Relaxed structures: Fm-3m Pd(100) on Ia-3 Sc2O3(110)

9 cells of Pd(100) on 1 of Sc2O3(110), with [011] along [1-1-1]; the film is strained by +3.1% and −2.8% in the plane and −0.1% along its normal. The learned potential PET-MAD placed the film on the substrate, for up to three pairs of terminations. DFT then relaxed up to 6 Å on each side of the interface, with the rest of the substrate held and the rest of the film rigid, and the same atoms of each slab alone.

The interface (O72Pd54Sc48), relaxed in r2SCAN+rVV10:
174
Lattice="8.5228 0 0 -2.8409 8.0354 0 0 0 44.8" pbc="T T F"
O 0.885 1.275 6.875
O 0.315 6.831 6.87
O 5.252 0.991 6.96
Sc 4.626 2.942 6.991
O 3.568 4.7 7.032
Sc 7.327 1.28 7.176
O 6.525 3.292 7.188
Sc 1.642 5.369 7.153
O 4.826 7.355 7.232
Sc -1.615 7.319 7.32
Sc 4.08 0.155 8.374
O 0.819 4.048 8.355
O 3.53 2.274 8.514
Sc 4.32 6.022 8.614
Sc 1.431 2.044 8.678
O 6.374 5.714 8.664
O 2.201 6.366 8.781
O 2.016 0.049 9.034
O -0.637 1.825 9.043
Sc -1.215 3.912 8.975
Sc 1.647 4.875 10.246
O 4.854 0.717 10.276
O 4.861 7.302 10.293
O 3.778 4.79 10.363
Sc 4.061 2.735 10.489
O 6.09 3.157 10.546
Sc -1.639 6.75 10.464
O 1.902 2.85 10.622
O -0.4 5.02 10.621
Sc 6.887 1.134 10.713
O 1.902 5.987 11.932
Sc 4.059 6.17 11.932
O -0.671 7.935 11.858
O -0.413 2.155 12.106
Sc 4.261 0 12.18
Sc -1.421 4.018 12.18
O 6.095 5.88 12.254
Sc 1.623 1.865 12.428
O 3.78 2.048 12.428
O 6.353 0.101 12.502
Sc -1.218 6.888 13.671
O 6.095 3.023 13.756
O -0.413 4.885 13.83
O 3.78 5.217 13.761
Sc 7.305 1.291 13.92
Sc 1.623 5.309 13.92
O 1.902 3.248 14.01
O 0.818 0.727 14.083
O 0.818 7.311 14.078
Sc 4.059 3.157 14.168
O 3.659 8.032 15.337
Sc 6.9 4.161 15.411
O -2.17 6.255 15.411
O 3.512 1.679 15.586
Sc 1.421 2.009 15.659
O -0.671 2.338 15.733
Sc 4.261 6.027 15.659
O 2.17 5.798 15.908
Sc 1.623 7.892 15.908
O 4.864 4.021 15.981
Sc 7.305 0.861 17.151
O 2.023 3.291 17.235
O -0.818 4.742 17.241
O 0.939 0.77 17.309
Sc 4.059 2.727 17.399
Sc -1.623 6.744 17.399
O 0.413 7.168 17.489
O 5.269 0.995 17.563
Sc 1.218 5.165 17.648
O 4.743 6.836 17.558
O 5.01 3.917 18.817
O 7.584 1.969 18.89
Sc 1.218 2.152 18.891
Sc 4.261 0 19.139
Sc -1.421 4.018 19.139
O 2.428 6.173 19.065
O 3.254 1.862 19.213
Sc 4.464 5.883 19.387
O -1.902 6.066 19.387
O 0.671 4.119 19.461
Sc 4.464 2.87 20.63
O 0.939 1.2 20.72
O 0.413 7.04 20.715
O 5.269 0.867 20.789
Sc 7.305 1.291 20.879
Sc 1.623 5.309 20.879
O 6.5 3.294 21.037
O 3.659 4.745 21.042
O 4.743 7.266 20.968
Sc -1.623 7.174 21.127
O 3.513 2.233 22.348
O 0.802 4.023 22.278
Sc 4.052 0.148 22.357
O 6.351 5.696 22.548
Sc 1.425 2.009 22.584
Sc 4.263 6.032 22.599
O 2.173 6.368 22.666
Sc -1.205 3.871 22.843
O 7.856 1.781 22.869
O -0.832 8.029 22.934
Sc 1.649 4.898 24.099
O 4.883 0.761 24.166
O 3.781 4.789 24.204
O 4.858 7.311 24.215
O 1.921 2.824 24.443
Sc 4.078 2.761 24.352
Sc -1.641 6.727 24.398
O 6.141 3.147 24.473
O -0.409 5.014 24.517
Sc 6.928 1.17 24.672
O 1.93 6.046 25.726
O -0.675 7.94 25.699
Sc 4.007 6.209 25.784
O -0.34 2.209 26.021
Sc -1.343 4.025 26.002
Sc 1.406 7.997 25.957
Sc 1.663 1.762 26.129
O 5.947 5.64 26.092
O 6.311 0.098 26.348
O 3.738 2.084 26.275
Pd 0.1 2.717 28.239
Pd 5.789 5.396 28.212
Pd 3.043 2.726 28.25
Pd 0.12 5.398 28.309
Pd 2.95 5.387 28.328
Pd 0.155 0.033 28.362
Pd 2.942 0.014 28.424
Pd 5.794 0.033 28.361
Pd 5.832 2.71 28.356
Pd 1.543 4.009 30.217
Pd -1.285 4.057 30.248
Pd 1.544 1.384 30.281
Pd 4.39 1.37 30.293
Pd 7.248 1.373 30.283
Pd 4.405 4.067 30.25
Pd -1.323 6.708 30.286
Pd 1.57 6.718 30.291
Pd 4.399 6.718 30.276
Pd 0.125 0.029 32.211
Pd 2.969 0.022 32.204
Pd 5.815 0.025 32.216
Pd 0.131 2.711 32.208
Pd 2.968 2.708 32.197
Pd 5.814 2.713 32.189
Pd 0.131 5.377 32.186
Pd 2.972 5.371 32.189
Pd 5.811 5.384 32.218
Pd 1.548 1.366 34.124
Pd 4.389 1.366 34.124
Pd 7.23 1.366 34.124
Pd -1.292 4.044 34.124
Pd 1.548 4.044 34.124
Pd 4.389 4.044 34.124
Pd -1.292 6.723 34.124
Pd 1.548 6.723 34.124
Pd 4.389 6.723 34.124
Pd 0.128 0.025 36.052
Pd 2.969 0.025 36.052
Pd 5.81 0.025 36.052
Pd 0.128 2.704 36.052
Pd 2.969 2.704 36.052
Pd 5.81 2.704 36.052
Pd 0.128 5.382 36.052
Pd 2.969 5.382 36.052
Pd 5.81 5.382 36.052
Pd 1.549 1.364 37.967
Pd 4.39 1.364 37.967
Pd 7.231 1.364 37.967
Pd -1.292 4.042 37.967
Pd 1.549 4.042 37.967
Pd 4.39 4.042 37.967
Pd -1.292 6.721 37.967
Pd 1.549 6.721 37.967
Pd 4.39 6.721 37.967

The strained slab of Fm-3m Pd(100) alone (Pd54), relaxed in r2SCAN+rVV10:
54
Lattice="8.5228 0 0 -2.8409 8.0354 0 0 0 23.04" pbc="T T F"
Pd 0.123 0.026 6.714
Pd 2.966 0.026 6.712
Pd 5.805 0.026 6.713
Pd 0.124 2.705 6.716
Pd 2.967 2.705 6.715
Pd 5.806 2.705 6.714
Pd 0.116 5.383 6.715
Pd 2.958 5.383 6.715
Pd 5.798 5.383 6.716
Pd 1.544 1.363 8.63
Pd 4.385 1.363 8.632
Pd 7.224 1.364 8.631
Pd -1.302 4.042 8.632
Pd 1.539 4.043 8.631
Pd 4.38 4.042 8.633
Pd -1.302 6.721 8.63
Pd 1.537 6.721 8.63
Pd 4.379 6.721 8.631
Pd 0.12 0.025 10.558
Pd 2.96 0.024 10.559
Pd 5.801 0.024 10.559
Pd 0.121 2.703 10.558
Pd 2.961 2.703 10.559
Pd 5.803 2.703 10.56
Pd 0.117 5.381 10.559
Pd 2.958 5.382 10.559
Pd 5.799 5.382 10.559
Pd 1.54 1.363 12.484
Pd 4.381 1.363 12.484
Pd 7.222 1.363 12.484
Pd -1.301 4.042 12.484
Pd 1.54 4.042 12.484
Pd 4.381 4.042 12.484
Pd -1.301 6.72 12.484
Pd 1.54 6.72 12.484
Pd 4.381 6.72 12.484
Pd 0.12 0.022 14.412
Pd 2.961 0.022 14.412
Pd 5.801 0.022 14.412
Pd 0.12 2.701 14.412
Pd 2.961 2.701 14.412
Pd 5.801 2.701 14.412
Pd 0.12 5.38 14.412
Pd 2.961 5.38 14.412
Pd 5.801 5.38 14.412
Pd 1.541 1.361 16.327
Pd 4.382 1.361 16.327
Pd 7.223 1.361 16.327
Pd -1.3 4.039 16.327
Pd 1.541 4.039 16.327
Pd 4.382 4.039 16.327
Pd -1.3 6.718 16.327
Pd 1.541 6.718 16.327
Pd 4.382 6.718 16.327
